Computed properties of KTlBr2 (P-3m1)

KTlBr2 was modelled from KTlI2 (P-3m1; itself a randomly generated crystal) by replacing I by Br.

PBE: plane-wave DFT (Quantum ESPRESSO), gave the structure
G0W0@PBE: many-body GW (VASP), at the PBE geometry
SevenNet-l3i5: machine-learned potential, relaxed for itself
r2SCAN: meta-GGA DFT (VASP), relaxed for itself

The G0W0@PBE gap is rough, as its k-mesh is coarse. Spin-orbit coupling is left out of the properties listed below, though the crystal holds Tl. The formation energy's elemental references include the Br2 molecule.

Property | Method and value
Band gap (eV) | PBE gives 3.24, G0W0@PBE gives 5.07, r2SCAN gives 3.71
Formation energy (eV/atom) | PBE gives −1.379, SevenNet-l3i5 gives −1.396, r2SCAN gives −1.550
Volume per atom (Å³) | PBE gives 38.18, SevenNet-l3i5 gives 38.73, r2SCAN gives 36.75
Bulk modulus (GPa) | PBE gives 15, SevenNet-l3i5 gives 15
Harmonic-mean electron mass (m_e) | PBE gives 0.407
Harmonic-mean hole mass (m_e) | PBE gives 1.20
Mean electronic permittivity | PBE gives 3.35
Shear modulus (GPa) | PBE gives 7, SevenNet-l3i5 gives 6

In PBE the gap is direct; the valence edge is mainly Br p; the conduction edge is mainly Tl p. LDA in the program VASP disagrees on the volume per atom, giving 32.98 Å³.

At 0 K, PBE finds no imaginary vibration at the zone centre.

The crystal is trigonal (P-3m1). Its primitive cell in extended XYZ format, in Å:
4
Lattice="4.6556 0 0 -2.3278 4.0318 0 0 0 8.1354" pbc="T T T"
K 0 0 4.068
Br 2.328 1.344 2.074
Br 0 2.688 6.061
Tl 0 0 0

K has 6 Br at 3.35 Å; Tl has 6 Br at 3.40 Å.

Computing times, on virtual CPUs of a shared server
Method | k-points | One run
PBE (Quantum ESPRESSO) | 6×6×3 | 2 min on 1 CPU
r2SCAN (VASP) | 6×6×3 | not given
PBE0 (VASP) | 4×4×2 | not given
G0W0@PBE (VASP) | 3×3×2 | not given
SevenNet-l3i5 | n/a | under 1 s on 1 CPU
One run is the wall time to compute the 4-atom cell from scratch, at fixed geometry with those k-points, plus any analysis of its bands, orbitals and charges, which differs between methods.